Relaxed structures from a DFT study of C (Fd-3m); under a constant hydrostatic tension of 2 GPa, in tension along [100]

They can include metastable forms, forms that only their symmetry keeps from distorting, and reference structures, such as a clean host or a free molecule. Many lattices were held, and may come from another functional.

The crystal (C), relaxed in r2SCAN with its tensile strain held at 1% and its other strains free, under a hydrostatic tension of 2 GPa:
{"group": "I4_1/amd", "origin": 2, "cell": {"a": 2.518, "c": 3.599}, "sites": [["C", "4b", 0, 0.25, 0.375]]}

The crystal (C), relaxed in r2SCAN with its tensile strain held at 2.5% and its other strains free, under a hydrostatic tension of 2 GPa:
{"group": "I4_1/amd", "origin": 2, "cell": {"a": 2.515, "c": 3.653}, "sites": [["C", "4b", 0, 0.25, 0.375]]}

The crystal (C), relaxed in r2SCAN with its tensile strain held at 5% and its other strains free, under a hydrostatic tension of 2 GPa:
{"group": "I4_1/amd", "origin": 2, "cell": {"a": 2.512, "c": 3.742}, "sites": [["C", "4b", 0, 0.25, 0.375]]}

The crystal (C), relaxed in r2SCAN with its tensile strain held at 7.5% and its other strains free, under a hydrostatic tension of 2 GPa:
{"group": "I4_1/amd", "origin": 2, "cell": {"a": 2.51, "c": 3.831}, "sites": [["C", "4b", 0, 0.25, 0.375]]}

The crystal (C), relaxed in r2SCAN with its tensile strain held at 10% and its other strains free, under a hydrostatic tension of 2 GPa:
{"group": "I4_1/amd", "origin": 2, "cell": {"a": 2.51, "c": 3.92}, "sites": [["C", "4b", 0, 0.25, 0.375]]}

The crystal (C), relaxed in r2SCAN with its tensile strain held at 12.5% and its other strains free, under a hydrostatic tension of 2 GPa:
{"group": "I4_1/amd", "origin": 2, "cell": {"a": 2.51, "c": 4.009}, "sites": [["C", "4b", 0, 0.25, 0.375]]}

The crystal (C), relaxed in r2SCAN with its tensile strain held at 15% and its other strains free, under a hydrostatic tension of 2 GPa:
{"group": "I4_1/amd", "origin": 2, "cell": {"a": 2.514, "c": 4.098}, "sites": [["C", "4b", 0, 0.25, 0.375]]}

The crystal (C), relaxed in r2SCAN with its tensile strain held at 17.5% and its other strains free, under a hydrostatic tension of 2 GPa:
{"group": "I4_1/amd", "origin": 2, "cell": {"a": 2.519, "c": 4.188}, "sites": [["C", "4b", 0, 0.25, 0.375]]}

The crystal (C), relaxed in r2SCAN with its tensile strain held at 20% and its other strains free, under a hydrostatic tension of 2 GPa:
{"group": "I4_1/amd", "origin": 2, "cell": {"a": 2.525, "c": 4.277}, "sites": [["C", "4b", 0, 0.25, 0.375]]}

The crystal (C), relaxed in r2SCAN with its tensile strain held at 22.5% and its other strains free, under a hydrostatic tension of 2 GPa:
{"group": "I4_1/amd", "origin": 2, "cell": {"a": 2.532, "c": 4.366}, "sites": [["C", "4b", 0, 0.25, 0.375]]}

The crystal (C), relaxed in r2SCAN with its tensile strain held at 25% and its other strains free, under a hydrostatic tension of 2 GPa:
{"group": "I4_1/amd", "origin": 2, "cell": {"a": 2.54, "c": 4.455}, "sites": [["C", "4b", 0, 0.25, 0.375]]}

The crystal (C), relaxed in r2SCAN with its tensile strain held at 27.5% and its other strains free, under a hydrostatic tension of 2 GPa:
{"group": "I4_1/amd", "origin": 2, "cell": {"a": 2.55, "c": 4.544}, "sites": [["C", "4b", 0, 0.25, 0.375]]}

The crystal (C), relaxed in r2SCAN with its tensile strain held at 30% and its other strains free, under a hydrostatic tension of 2 GPa:
{"group": "I4_1/amd", "origin": 2, "cell": {"a": 2.561, "c": 4.633}, "sites": [["C", "4b", 0, 0.25, 0.375]]}

The crystal (C), relaxed in r2SCAN with its tensile strain held at 32.5% and its other strains free, under a hydrostatic tension of 2 GPa:
{"group": "I4_1/amd", "origin": 2, "cell": {"a": 2.572, "c": 4.722}, "sites": [["C", "4b", 0, 0.25, 0.375]]}

The crystal (C), relaxed in r2SCAN with its tensile strain held at 35% and its other strains free, under a hydrostatic tension of 2 GPa:
{"group": "I4_1/amd", "origin": 2, "cell": {"a": 2.585, "c": 4.811}, "sites": [["C", "4b", 0, 0.25, 0.375]]}

The crystal (C), relaxed in r2SCAN with its tensile strain held at 40% and its other strains free, under a hydrostatic tension of 2 GPa:
{"group": "I4_1/amd", "origin": 2, "cell": {"a": 2.614, "c": 4.989}, "sites": [["C", "4b", 0, 0.25, 0.375]]}

The crystal (C), relaxed in r2SCAN with its tensile strain held at 42.5% and its other strains free, under a hydrostatic tension of 2 GPa:
{"group": "I4_1/amd", "origin": 2, "cell": {"a": 2.625, "c": 5.078}, "sites": [["C", "4b", 0, 0.25, 0.375]]}

The crystal (C), relaxed in r2SCAN with its tensile strain held at 37.5% and its other strains free, under a hydrostatic tension of 2 GPa:
{"group": "I4_1/amd", "origin": 2, "cell": {"a": 2.599, "c": 4.9}, "sites": [["C", "4b", 0, 0.25, 0.375]]}

The crystal (C), relaxed in PBEsol with its tensile strain held at 1% and its other strains free, under a hydrostatic tension of 2 GPa:
{"group": "I4_1/amd", "origin": 2, "cell": {"a": 2.514, "c": 3.595}, "sites": [["C", "4b", 0, 0.25, 0.375]]}

The crystal (C), relaxed in PBEsol with its tensile strain held at 2.5% and its other strains free, under a hydrostatic tension of 2 GPa:
{"group": "I4_1/amd", "origin": 2, "cell": {"a": 2.511, "c": 3.649}, "sites": [["C", "4b", 0, 0.25, 0.375]]}

The crystal (C), relaxed in PBEsol with its tensile strain held at 5% and its other strains free, under a hydrostatic tension of 2 GPa:
{"group": "I4_1/amd", "origin": 2, "cell": {"a": 2.507, "c": 3.738}, "sites": [["C", "4b", 0, 0.25, 0.375]]}

The crystal (C), relaxed in PBEsol with its tensile strain held at 7.5% and its other strains free, under a hydrostatic tension of 2 GPa:
{"group": "I4_1/amd", "origin": 2, "cell": {"a": 2.504, "c": 3.827}, "sites": [["C", "4b", 0, 0.25, 0.375]]}

The crystal (C), relaxed in PBEsol with its tensile strain held at 10% and its other strains free, under a hydrostatic tension of 2 GPa:
{"group": "I4_1/amd", "origin": 2, "cell": {"a": 2.503, "c": 3.916}, "sites": [["C", "4b", 0, 0.25, 0.375]]}

The crystal (C), relaxed in PBEsol with its tensile strain held at 12.5% and its other strains free, under a hydrostatic tension of 2 GPa:
{"group": "I4_1/amd", "origin": 2, "cell": {"a": 2.501, "c": 4.005}, "sites": [["C", "4b", 0, 0.25, 0.375]]}

The crystal (C), relaxed in PBEsol with its tensile strain held at 15% and its other strains free, under a hydrostatic tension of 2 GPa:
{"group": "I4_1/amd", "origin": 2, "cell": {"a": 2.503, "c": 4.094}, "sites": [["C", "4b", 0, 0.25, 0.375]]}

The crystal (C), relaxed in PBEsol with its tensile strain held at 17.5% and its other strains free, under a hydrostatic tension of 2 GPa:
{"group": "I4_1/amd", "origin": 2, "cell": {"a": 2.506, "c": 4.183}, "sites": [["C", "4b", 0, 0.25, 0.375]]}

The crystal (C), relaxed in PBEsol with its tensile strain held at 20% and its other strains free, under a hydrostatic tension of 2 GPa:
{"group": "I4_1/amd", "origin": 2, "cell": {"a": 2.512, "c": 4.272}, "sites": [["C", "4b", 0, 0.25, 0.375]]}

The crystal (C), relaxed in PBEsol with its tensile strain held at 22.5% and its other strains free, under a hydrostatic tension of 2 GPa:
{"group": "I4_1/amd", "origin": 2, "cell": {"a": 2.518, "c": 4.361}, "sites": [["C", "4b", 0, 0.25, 0.375]]}

The crystal (C), relaxed in PBEsol with its tensile strain held at 25% and its other strains free, under a hydrostatic tension of 2 GPa:
{"group": "I4_1/amd", "origin": 2, "cell": {"a": 2.525, "c": 4.45}, "sites": [["C", "4b", 0, 0.25, 0.375]]}

The crystal (C), relaxed in PBEsol with its tensile strain held at 27.5% and its other strains free, under a hydrostatic tension of 2 GPa:
{"group": "I4_1/amd", "origin": 2, "cell": {"a": 2.533, "c": 4.539}, "sites": [["C", "4b", 0, 0.25, 0.375]]}

The crystal (C), relaxed in PBEsol with its tensile strain held at 30% and its other strains free, under a hydrostatic tension of 2 GPa:
{"group": "I4_1/amd", "origin": 2, "cell": {"a": 2.542, "c": 4.628}, "sites": [["C", "4b", 0, 0.25, 0.375]]}

The crystal (C), relaxed in PBEsol with its tensile strain held at 32.5% and its other strains free, under a hydrostatic tension of 2 GPa:
{"group": "I4_1/amd", "origin": 2, "cell": {"a": 2.552, "c": 4.717}, "sites": [["C", "4b", 0, 0.25, 0.375]]}

The crystal (C), relaxed in PBEsol with its tensile strain held at 35% and its other strains free, under a hydrostatic tension of 2 GPa:
{"group": "I4_1/amd", "origin": 2, "cell": {"a": 2.564, "c": 4.806}, "sites": [["C", "4b", 0, 0.25, 0.375]]}

The crystal (C), relaxed in PBEsol with its tensile strain held at 40% and its other strains free, under a hydrostatic tension of 2 GPa:
{"group": "I4_1/amd", "origin": 2, "cell": {"a": 2.588, "c": 4.984}, "sites": [["C", "4b", 0, 0.25, 0.375]]}

The crystal (C), relaxed in PBEsol with its tensile strain held at 42.5% and its other strains free, under a hydrostatic tension of 2 GPa:
{"group": "I4_1/amd", "origin": 2, "cell": {"a": 2.596, "c": 5.073}, "sites": [["C", "4b", 0, 0.25, 0.375]]}

The crystal (C), relaxed in PBEsol with its tensile strain held at 37.5% and its other strains free, under a hydrostatic tension of 2 GPa:
{"group": "I4_1/amd", "origin": 2, "cell": {"a": 2.575, "c": 4.895}, "sites": [["C", "4b", 0, 0.25, 0.375]]}

The crystal (C), relaxed in RPBE with its tensile strain held at 1% and its other strains free, under a hydrostatic tension of 2 GPa:
{"group": "I4_1/amd", "origin": 2, "cell": {"a": 2.539, "c": 3.63}, "sites": [["C", "4b", 0, 0.25, 0.375]]}

The crystal (C), relaxed in RPBE with its tensile strain held at 2.5% and its other strains free, under a hydrostatic tension of 2 GPa:
{"group": "I4_1/amd", "origin": 2, "cell": {"a": 2.536, "c": 3.684}, "sites": [["C", "4b", 0, 0.25, 0.375]]}

The crystal (C), relaxed in RPBE with its tensile strain held at 5% and its other strains free, under a hydrostatic tension of 2 GPa:
{"group": "I4_1/amd", "origin": 2, "cell": {"a": 2.533, "c": 3.774}, "sites": [["C", "4b", 0, 0.25, 0.375]]}

The crystal (C), relaxed in RPBE with its tensile strain held at 7.5% and its other strains free, under a hydrostatic tension of 2 GPa:
{"group": "I4_1/amd", "origin": 2, "cell": {"a": 2.531, "c": 3.863}, "sites": [["C", "4b", 0, 0.25, 0.375]]}

The crystal (C), relaxed in RPBE with its tensile strain held at 10% and its other strains free, under a hydrostatic tension of 2 GPa:
{"group": "I4_1/amd", "origin": 2, "cell": {"a": 2.531, "c": 3.953}, "sites": [["C", "4b", 0, 0.25, 0.375]]}

The crystal (C), relaxed in RPBE with its tensile strain held at 12.5% and its other strains free, under a hydrostatic tension of 2 GPa:
{"group": "I4_1/amd", "origin": 2, "cell": {"a": 2.531, "c": 4.043}, "sites": [["C", "4b", 0, 0.25, 0.375]]}

The crystal (C), relaxed in RPBE with its tensile strain held at 15% and its other strains free, under a hydrostatic tension of 2 GPa:
{"group": "I4_1/amd", "origin": 2, "cell": {"a": 2.534, "c": 4.133}, "sites": [["C", "4b", 0, 0.25, 0.375]]}

The crystal (C), relaxed in RPBE with its tensile strain held at 17.5% and its other strains free, under a hydrostatic tension of 2 GPa:
{"group": "I4_1/amd", "origin": 2, "cell": {"a": 2.538, "c": 4.223}, "sites": [["C", "4b", 0, 0.25, 0.375]]}

The crystal (C), relaxed in RPBE with its tensile strain held at 20% and its other strains free, under a hydrostatic tension of 2 GPa:
{"group": "I4_1/amd", "origin": 2, "cell": {"a": 2.546, "c": 4.313}, "sites": [["C", "4b", 0, 0.25, 0.375]]}

The crystal (C), relaxed in RPBE with its tensile strain held at 22.5% and its other strains free, under a hydrostatic tension of 2 GPa:
{"group": "I4_1/amd", "origin": 2, "cell": {"a": 2.553, "c": 4.403}, "sites": [["C", "4b", 0, 0.25, 0.375]]}

The crystal (C), relaxed in RPBE with its tensile strain held at 25% and its other strains free, under a hydrostatic tension of 2 GPa:
{"group": "I4_1/amd", "origin": 2, "cell": {"a": 2.561, "c": 4.492}, "sites": [["C", "4b", 0, 0.25, 0.375]]}

The crystal (C), relaxed in RPBE with its tensile strain held at 27.5% and its other strains free, under a hydrostatic tension of 2 GPa:
{"group": "I4_1/amd", "origin": 2, "cell": {"a": 2.571, "c": 4.582}, "sites": [["C", "4b", 0, 0.25, 0.375]]}

The crystal (C), relaxed in RPBE with its tensile strain held at 30% and its other strains free, under a hydrostatic tension of 2 GPa:
{"group": "I4_1/amd", "origin": 2, "cell": {"a": 2.582, "c": 4.672}, "sites": [["C", "4b", 0, 0.25, 0.375]]}

The crystal (C), relaxed in RPBE with its tensile strain held at 32.5% and its other strains free, under a hydrostatic tension of 2 GPa:
{"group": "I4_1/amd", "origin": 2, "cell": {"a": 2.594, "c": 4.762}, "sites": [["C", "4b", 0, 0.25, 0.375]]}

The crystal (C), relaxed in RPBE with its tensile strain held at 35% and its other strains free, under a hydrostatic tension of 2 GPa:
{"group": "I4_1/amd", "origin": 2, "cell": {"a": 2.607, "c": 4.852}, "sites": [["C", "4b", 0, 0.25, 0.375]]}

The crystal (C), relaxed in RPBE with its tensile strain held at 40% and its other strains free, under a hydrostatic tension of 2 GPa:
{"group": "I4_1/amd", "origin": 2, "cell": {"a": 2.637, "c": 5.031}, "sites": [["C", "4b", 0, 0.25, 0.375]]}

The crystal (C), relaxed in RPBE with its tensile strain held at 42.5% and its other strains free, under a hydrostatic tension of 2 GPa:
{"group": "I4_1/amd", "origin": 2, "cell": {"a": 2.649, "c": 5.121}, "sites": [["C", "4b", 0, 0.25, 0.375]]}

The crystal (C), relaxed in RPBE with its tensile strain held at 37.5% and its other strains free, under a hydrostatic tension of 2 GPa:
{"group": "I4_1/amd", "origin": 2, "cell": {"a": 2.621, "c": 4.942}, "sites": [["C", "4b", 0, 0.25, 0.375]]}
